Relaxed surfaces of EuAg3MgIr3S8O32 (C2/m)

Miller indices refer to the conventional cell with roughly a = 15.9 Å, b = 10.3 Å, c = 7.3 Å, beta = 94.1°. A slab's termination, or an adsorbate's site, needn't be the most stable one. Unless it was free, the lattice is the bulk crystal's, which may come from another functional.

A (001) slab (6 Ag, 2 Eu, 6 Ir, 2 Mg, 64 O and 16 S atoms, net moment 14 μB), relaxed in r2SCAN with the first 36 atoms held:
96
Lattice="9.5115 0 0 -3.9135 8.669 0 0 0 30.1138" pbc="T T F"
O 1.173 0.912 12.876
O 5.925 0.861 12.93
O 2.543 2.918 12.942
O 7.251 2.915 12.93
O -0.78 5.197 12.915
O 3.985 5.151 12.942
O 0.54 7.241 12.915
O 5.249 7.224 12.876
S 2.574 1.404 12.989
S 7.341 1.401 12.956
S 0.638 5.73 12.974
S 5.378 5.745 12.989
O 7.922 1.026 14.239
O 1.22 5.354 14.236
O 3.098 0.983 14.275
O 5.977 5.441 14.275
Ag -1.517 4.051 15.057
Ag 3.239 4.051 15.057
Eu -3.474 8.385 15.057
Ag 1.282 8.385 15.057
O 0.501 2.66 15.839
O 3.379 7.118 15.839
O 5.258 2.747 15.878
O -1.444 7.075 15.875
S 1.1 2.356 17.125
S 5.84 2.371 17.14
S 3.903 6.697 17.125
O 1.228 0.877 17.238
O 5.937 0.86 17.199
O 7.257 2.904 17.199
O 2.492 2.95 17.172
O -0.773 5.186 17.183
O 3.934 5.183 17.172
S -0.864 6.7 17.158
O 0.553 7.24 17.183
O 5.304 7.189 17.238
Ag 2.993 4.209 7.783
Eu 9.482 0.019 8.084
O 0.152 2.693 8.432
O 3.206 7.422 8.432
O 4.842 3.015 8.542
O -1.964 7.41 8.601
S 0.689 2.592 9.788
S 5.424 2.639 9.817
O 2.054 3.234 9.821
O 3.495 5.467 9.821
S 3.519 6.974 9.788
O 5.51 1.143 9.876
O 6.823 3.176 9.876
O -1.238 5.492 9.851
S -1.314 6.99 9.864
O 0.082 7.538 9.851
O 0.862 1.126 10.036
O 4.926 7.42 10.036
O -0.081 3.142 10.898
O 2.701 7.45 10.898
O 4.702 3.106 11.027
O -2.023 7.448 11.047
Ir -1.751 4.204 11.381
Ir 3.022 4.19 11.394
Ir 1.045 8.535 11.381
Mg -3.671 8.513 11.488
O 1.336 5.279 11.741
O 8.07 0.931 11.786
O 3.303 0.957 11.781
O 6.085 5.265 11.781
O 0.374 2.839 18.311
O -1.587 7.167 18.314
O 3.164 7.16 18.311
O 5.146 2.819 18.355
Ir -1.318 3.92 18.705
Ir 3.471 3.901 18.75
Ir 1.483 8.258 18.705
Mg -3.214 8.217 18.912
O 3.747 0.683 19.076
O 6.517 4.972 19.076
O 1.793 4.984 19.158
O 8.548 0.622 19.279
O 6.309 0.617 20.198
O 7.632 2.665 20.198
O -0.374 4.934 20.21
O 0.947 6.98 20.21
O 1.68 0.646 20.266
S 3.053 1.145 20.332
S 7.728 1.151 20.347
O 3.006 2.651 20.275
O 4.419 4.839 20.275
S 5.81 5.415 20.332
S 1.045 5.467 20.332
O 5.701 6.872 20.266
O 3.708 0.755 21.567
O 6.436 4.978 21.567
O 8.106 0.907 21.721
O 1.517 5.163 21.654
Ag -1.197 3.785 22.184
Ag 1.656 8.203 22.184

A (001) slab (6 Ag, 2 Eu, 6 Ir, 2 Mg, 64 O and 16 S atoms, net moment 12 μB), relaxed in r2SCAN with the first 36 atoms held:
96
Lattice="9.5115 0 0 -3.9135 8.669 0 0 0 29.332" pbc="T T F"
O 1.173 0.912 12.876
O 5.925 0.861 12.93
O 2.543 2.918 12.942
O 7.251 2.915 12.93
O -0.78 5.197 12.915
O 3.985 5.151 12.942
O 0.54 7.241 12.915
O 5.249 7.224 12.876
S 2.574 1.404 12.989
S 7.341 1.401 12.956
S 0.638 5.73 12.974
S 5.378 5.745 12.989
O 7.922 1.026 14.239
O 1.22 5.354 14.236
O 3.098 0.983 14.275
O 5.977 5.441 14.275
Ag -1.517 4.051 15.057
Ag 3.239 4.051 15.057
Eu -3.474 8.385 15.057
Ag 1.282 8.385 15.057
O 0.501 2.66 15.839
O 3.379 7.118 15.839
O 5.258 2.747 15.878
O -1.444 7.075 15.875
S 1.1 2.356 17.125
S 5.84 2.371 17.14
S 3.903 6.697 17.125
O 1.228 0.877 17.238
O 5.937 0.86 17.199
O 7.257 2.904 17.199
O 2.492 2.95 17.172
O -0.773 5.186 17.183
O 3.934 5.183 17.172
S -0.864 6.7 17.158
O 0.553 7.24 17.183
O 5.304 7.189 17.238
Ag 3.338 3.986 5.024
Ag 2.451 2.958 7.275
Ag 3.91 5.218 7.275
Eu 9.507 0.003 8.054
O 0.164 2.679 8.434
O 3.224 7.418 8.434
O 4.793 3.047 8.588
O -1.959 7.407 8.607
S 0.697 2.581 9.804
S 5.41 2.648 9.836
O 2.059 3.214 9.819
O 3.516 5.47 9.819
S 3.533 6.972 9.804
O 5.499 1.15 9.882
O 6.812 3.184 9.882
O -1.237 5.49 9.855
S -1.31 6.988 9.87
O 0.085 7.537 9.855
O 0.855 1.113 10.04
O 4.935 7.432 10.04
O -0.084 3.137 10.899
O 2.704 7.455 10.899
O 4.709 3.101 11.068
O -2.018 7.445 11.053
Ir -1.753 4.204 11.384
Ir 3.027 4.187 11.389
Ir 1.045 8.537 11.384
Mg -3.668 8.51 11.493
O 1.335 5.28 11.74
O 8.071 0.93 11.787
O 3.301 0.954 11.78
O 6.087 5.268 11.78
O 0.387 2.848 18.308
O 5.135 2.826 18.345
O 3.162 7.145 18.308
O -1.592 7.17 18.304
Ir -1.316 3.903 18.716
Ir 3.438 3.922 18.719
Ir 1.499 8.263 18.716
Mg -3.219 8.221 18.946
O 3.769 0.702 19.004
O 6.509 4.945 19.004
O 1.758 5.007 18.983
O 8.529 0.634 19.074
O 2.803 2.679 20.05
O 4.31 5.012 20.05
O 6.326 0.63 20.117
O 7.627 2.644 20.117
O -0.384 4.968 20.121
O 0.912 6.975 20.121
S 7.776 1.121 20.234
S 1.046 5.466 20.239
O 1.748 0.583 20.278
S 3.088 1.153 20.29
S 5.818 5.38 20.29
O 5.786 6.836 20.278
O 8.264 0.806 21.523
O 3.846 0.992 21.471
O 6.276 4.756 21.471
O 1.627 5.092 21.468

A (100) slab (6 Ag, 2 Eu, 6 Ir, 2 Mg, 64 O and 16 S atoms, net moment 16.4 μB), relaxed in r2SCAN with the first 40 atoms held:
96
Lattice="7.3456 0 0 0 10.3194 0 0 0 31.4001" pbc="T T F"
O 5.238 3.831 11.896
O 5.238 6.489 11.896
S 5.345 2.576 12.738
S 5.345 7.743 12.738
O 6.676 2.506 13.313
O 6.676 7.813 13.313
O 3.42 0 13.722
O 4.207 2.592 13.681
O 3.463 5.16 13.741
O 4.207 7.728 13.681
O 0.988 0 14.066
O 0.99 5.16 14.053
S 2.317 0 14.664
S 2.298 5.16 14.655
O 2.421 3.943 15.55
O 2.421 6.376 15.55
O 2.406 1.222 15.557
O 2.406 9.097 15.557
Ag 0.285 2.58 15.7
Ir 3.958 2.58 15.7
Ag 0.285 7.74 15.7
Ir 3.958 7.74 15.7
O 5.509 3.937 15.843
O 5.509 6.382 15.843
O 5.494 1.217 15.85
O 5.494 9.103 15.85
S 5.617 0 16.745
S 5.598 5.16 16.736
O 6.925 0 17.347
O 6.927 5.16 17.334
O 4.452 0 17.659
O 3.708 2.568 17.719
O 4.495 5.16 17.678
O 3.708 7.751 17.719
O 1.239 2.653 18.087
O 1.239 7.666 18.087
S 2.57 2.584 18.662
S 2.57 7.736 18.662
O 2.677 1.329 19.504
O 2.677 8.99 19.504
O 5.569 1.167 7.749
O 4.958 6.136 7.771
O 5.359 9.046 7.811
O 4.547 3.805 7.87
Ir 4.045 2.097 8.622
Ag 6.786 7.292 8.618
S 5.527 10.224 8.601
S 4.915 5.045 8.721
O 4.237 0.249 9.443
O 2.33 2.802 9.362
O 6.177 4.815 9.406
O 2.655 7.773 9.497
O 6.666 10.185 9.502
O 3.77 5.217 9.681
O 0.435 7.861 10.568
O 0.327 2.458 10.665
S 1.76 2.61 10.732
S 1.914 7.774 10.715
O 2.308 1.381 11.366
O 2.094 3.817 11.565
Ag 7.328 5.192 11.629
O 2.13 6.528 11.571
O 2.23 8.98 11.572
Mg 3.731 10.314 11.641
Ir 3.664 5.166 11.694
O 5.187 8.923 11.829
Eu 0.048 10.287 11.79
O 5.189 1.379 11.856
O 2.726 6.539 19.544
O 2.728 3.763 19.571
Eu 0.522 5.127 19.611
Ir 4.251 0.007 19.706
Ag 0.587 0.032 19.771
O 5.785 1.368 19.829
O 5.685 3.821 19.828
Mg 4.184 5.154 19.759
O 5.821 8.977 19.835
O 5.607 6.541 20.034
S 6.001 2.614 20.685
O 0.242 7.618 20.735
S 6.155 7.77 20.668
O 0.134 2.702 20.832
O 4.145 0.057 21.719
O 5.26 2.613 21.903
O 1.249 5.025 21.898
O 3.678 5.409 21.957
O 5.585 7.962 22.038
O 1.738 9.975 21.994
S 3 10.205 22.679
Ag 1.129 2.132 22.782
S 2.388 5.065 22.799
Ir 3.87 7.257 22.778
O 3.368 8.965 23.53
O 2.957 0.976 23.629
O 2.556 3.886 23.589
O 2.346 6.327 23.651

A (11-1) slab (6 Ag, 2 Eu, 6 Ir, 2 Mg, 64 O and 16 S atoms, net moment 14.8 μB), relaxed in r2SCAN with the first 40 atoms held:
96
Lattice="9.5115 0 0 3.4737 11.1352 0 0 0 26.822" pbc="T T F"
O 4.647 7.062 11.535
O 9.398 7.065 11.461
O 5.361 9.902 11.547
O 10.12 9.913 11.535
S 6.048 6.618 11.774
S 10.815 6.641 11.797
Ag 1.957 3.264 11.958
Ag 6.712 3.264 11.958
Mg 3.694 8.832 11.958
Ir 8.449 8.832 11.958
S 6.084 11.022 12.119
S 10.851 11.045 12.142
O 6.779 7.75 12.381
O 11.538 7.761 12.369
O 12.252 10.601 12.381
O 7.5 10.598 12.455
O 6.017 5.509 12.805
O 10.724 5.518 12.812
O 2.029 0.449 13.332
O 6.853 0.439 13.388
O 4.694 2.823 13.434
O 9.451 2.732 13.461
O 4.262 8.826 13.932
O 8.971 8.864 13.95
O 2.694 3.81 14.325
O 7.459 3.827 14.275
O 3.42 6.634 14.4
O 8.178 6.62 14.36
S 8.851 3.349 14.63
S 4.111 3.369 14.631
Eu 0 0 14.81
Ag 4.756 0 14.81
Ir 1.737 5.568 14.81
Ir 6.493 5.568 14.81
S 4.134 7.786 14.99
S 8.874 7.766 14.989
O 9.565 4.501 15.22
O 4.807 4.515 15.26
O 5.526 7.308 15.346
O 10.291 7.325 15.295
O 3.794 9.157 7.689
O 8.652 9.437 7.723
O 4.929 4.33 8.156
O 3.902 2.159 8.425
O 9.165 4.4 8.402
O 8.547 2.059 8.506
O 11.395 10.35 8.598
O 6.631 10.301 8.777
Ir 2.248 0.979 8.906
O 1.314 2.774 8.921
S 3.291 9.835 8.857
S 8.07 9.911 8.937
S 4.64 3.245 9.113
S 9.371 3.158 9.149
Ir 7 0.937 9.157
Ag 8.645 6.42 9.215
Eu 3.96 6.309 9.312
O 4.059 10.996 9.365
O 8.746 11.065 9.594
O 5.947 2.678 9.651
O 8.06 8.741 9.942
O 3.202 8.813 9.963
O 3.923 3.864 10.251
O 6.522 6.092 10.495
O 9.104 3.277 10.575
O 11.392 6.087 10.567
O 2.719 1.014 11.145
O 7.376 1.051 11.121
O 4.012 2.228 15.641
O 8.726 2.298 15.674
O 5.873 10.927 15.997
O 11.003 10.848 16.145
O 8.293 8.312 16.185
O 3.529 8.407 16.152
O 2.211 5.597 16.785
O 6.923 5.632 16.799
O 5.464 0.506 17.098
O 6.143 3.344 17.176
S 2.04 0.026 17.412
S 6.884 0.013 17.445
O 0.647 0.588 17.37
O 1.296 3.413 17.495
Ir 4.463 2.264 17.571
Mg 9.109 2.327 17.668
Ag 6.316 7.88 17.658
Ag 11.05 7.854 17.69
S 2.147 4.527 17.909
S 6.824 4.498 17.86
O 2.916 1.046 18.09
O 3.555 3.999 18.09
O 8.196 4.045 18.127
O 7.571 1.095 18.165
O 5.543 9.947 18.216
O 10.24 9.937 18.247
O 6.151 5.048 18.994
O 1.757 5.258 19.077

A (201) slab (6 Ag, 2 Eu, 6 Ir, 2 Mg, 64 O and 16 S atoms, net moment 16.7 μB), relaxed in r2SCAN with the first 32 atoms held:
96
Lattice="10.3194 0 0 -5.1597 11.2325 0 0 0 25.3137" pbc="T T F"
S 0 8.387 10.908
S 5.16 8.407 10.901
Ag 0 0.88 11.342
Eu 5.16 0.88 11.342
Ir -2.58 6.497 11.342
Ir 2.58 6.497 11.342
S 0 4.586 11.784
S 5.16 4.606 11.777
O 0 3.237 12.287
O 5.16 3.245 12.298
O -1.217 5.308 12.326
O 1.217 5.308 12.326
O 3.937 5.302 12.342
O 6.382 5.302 12.342
O 5.16 8.235 12.372
O 0 8.279 12.354
O 2.653 1.542 12.944
O 7.666 1.542 12.944
O -2.592 7.753 12.942
O 2.592 7.753 12.942
O -1.403 10.665 12.974
O 1.403 10.665 12.974
O -3.831 10.756 12.965
O 3.831 10.756 12.965
S 2.584 0.196 13.482
S 7.736 0.196 13.482
Ag 2.58 3.908 13.948
Ag 7.74 3.908 13.948
Mg 0 9.525 13.948
Ir 5.16 9.525 13.948
S -2.576 7.621 14.414
S 2.576 7.621 14.414
O 2.384 1.282 7.8
O 7.935 1.282 7.8
O -1.331 4.592 7.832
O 1.331 4.592 7.832
O 3.719 4.706 7.777
O 6.6 4.706 7.777
O -2.434 6.763 7.948
O 2.434 6.763 7.948
S 2.534 5.379 8.323
S 7.786 5.379 8.323
Mg 5.16 3.674 8.675
Ir 0 3.444 8.83
Ag -2.594 9.331 9.051
Ag 2.594 9.331 9.051
S 2.594 1.501 9.2
S 7.726 1.501 9.2
O 3.838 2.288 9.512
O 6.481 2.288 9.512
O 1.396 2.235 9.818
O 8.923 2.235 9.818
O 2.566 5.175 9.83
O 7.753 5.175 9.83
O 2.774 0.251 10.004
O 7.546 0.251 10.004
O 5.16 4.735 10.344
O 0 4.763 10.307
O -1.224 7.7 10.353
O 1.224 7.7 10.353
O 3.939 7.692 10.364
O 6.38 7.692 10.364
O 0 9.751 10.381
O 5.16 9.751 10.374
O 2.567 0.094 14.93
O 7.752 0.094 14.93
O 3.828 8.264 14.94
O 6.491 8.264 14.94
O -1.402 8.401 14.925
O 1.402 8.401 14.925
O -2.439 6.282 14.986
O 2.439 6.282 14.986
O 5.16 10.835 15.511
O 0 10.78 15.551
O 1.22 2.633 15.942
O 3.938 2.634 15.936
O 6.381 2.634 15.936
O 9.099 2.633 15.942
O 5.16 4.687 16.031
O 0 4.67 16.21
Eu 0 7.025 16.364
Ag 5.16 6.903 16.535
S 0 3.25 16.633
S 5.16 3.326 16.583
Ir 2.591 1.369 16.779
Ir 7.729 1.369 16.779
S 5.16 10.641 16.989
S 0 10.664 17.001
O 5.16 9.258 17.408
O 0 9.26 17.451
O 1.201 0.114 17.565
O 3.955 0.108 17.601
O 6.364 0.108 17.601
O 9.119 0.114 17.565
O 0 3.045 18.045
O 5.16 3.196 18.005
